Relaxed surfaces of N9Sc6Zr2K (P63/mmc)

Miller indices refer to the conventional cell with roughly a = 3.2 Å, c = 49.3 Å. A slab's termination, or an adsorbate's site, needn't be the most stable one. Unless it was free, the lattice is the bulk crystal's, which may come from another functional.

A (0001) slab (4 K, 36 N, 24 Sc and 8 Zr atoms), relaxed in r2SCAN:
72
Lattice="3.2214 0 0 0 5.5797 0 0 0 64.8301" pbc="T T F"
K 0 5.512 8.005
N 1.611 0.904 9.895
N 0 3.75 9.951
Zr 0 1.879 10.853
Zr 1.611 4.643 10.943
N 0 0.007 12.383
N 1.611 2.786 12.357
Sc 1.611 0.936 13.619
Sc 0 3.717 13.636
N 0 1.866 14.94
N 1.611 4.647 14.939
Sc 0 0.002 16.213
Sc 1.611 2.791 16.216
N 1.611 0.931 17.518
N 0 3.722 17.521
Sc 0 1.862 18.8
Sc 1.611 4.651 18.799
N 0 0.002 20.101
N 1.611 2.791 20.101
Sc 1.611 0.931 21.385
Sc 0 3.722 21.385
N 0 1.862 22.683
N 1.611 4.651 22.682
Sc 0 0.002 23.97
Sc 1.611 2.791 23.969
N 1.611 0.932 25.264
N 0 3.722 25.264
Sc 0 1.862 26.555
Sc 1.611 4.651 26.555
N 0 0.002 27.835
N 1.611 2.791 27.835
Zr 1.611 0.932 29.285
Zr 0 3.722 29.285
N 0 1.862 30.287
N 1.611 4.651 30.287
K 0 0.002 32.415
K 1.611 2.792 32.415
N 0 1.862 34.543
N 1.611 4.651 34.543
Zr 1.611 0.932 35.545
Zr 0 3.722 35.545
N 0 0.002 36.995
N 1.611 2.792 36.995
Sc 0 1.862 38.275
Sc 1.611 4.651 38.275
N 1.611 0.932 39.566
N 0 3.721 39.566
Sc 0 0.002 40.861
Sc 1.611 2.792 40.861
N 0 1.861 42.148
N 1.611 4.652 42.148
Sc 1.611 0.932 43.445
Sc 0 3.721 43.446
N 0 0.001 44.729
N 1.611 2.792 44.729
Sc 0 1.861 46.031
Sc 1.611 4.651 46.03
N 1.611 0.932 47.309
N 0 3.721 47.312
Sc 0 0.001 48.614
Sc 1.611 2.792 48.617
N 0 1.857 49.891
N 1.611 4.655 49.89
Sc 1.611 0.928 51.194
Sc 0 3.726 51.211
N 1.611 2.796 52.447
N 0 5.576 52.473
Zr 0 1.853 53.887
Zr 1.611 4.668 53.977
N 1.611 0.961 54.879
N 0 3.694 54.935
K 1.611 2.722 56.825

A (0001) slab (2 K, 18 N, 12 Sc and 4 Zr atoms), relaxed in r2SCAN with the first 29 atoms held:
36
Lattice="3.2214 0 0 -1.6107 2.7898 0 0 0 62.7028" pbc="T T F"
N 0 0 12.36
Sc 1.611 0.93 13.638
N 0 1.86 14.932
Sc 0 0 16.223
N 1.611 0.93 17.514
Sc 0 1.86 18.806
N 0 0 20.098
Sc 1.611 0.93 21.389
N 0 1.86 22.681
Sc 0 0 23.972
N 1.611 0.93 25.263
Sc 0 1.86 26.557
N 0 0 27.835
Zr 1.611 0.93 29.286
N 0 1.86 30.288
K 0 0 32.415
N 0 1.86 34.542
Zr 1.611 0.93 35.544
N 0 0 36.995
Sc 0 1.86 38.273
N 1.611 0.93 39.567
Sc 0 0 40.858
N 0 1.86 42.149
Sc 1.611 0.93 43.441
N 0 0 44.733
Sc 0 1.86 46.024
N 1.611 0.93 47.316
Sc 0 0 48.607
N 0 1.86 49.899
K 0 0 7.924
N 1.611 0.93 9.884
Zr 0 1.86 10.95
Sc 1.611 0.93 51.236
N 0 0 52.422
Zr 0 1.86 53.99
N 1.611 0.93 54.815
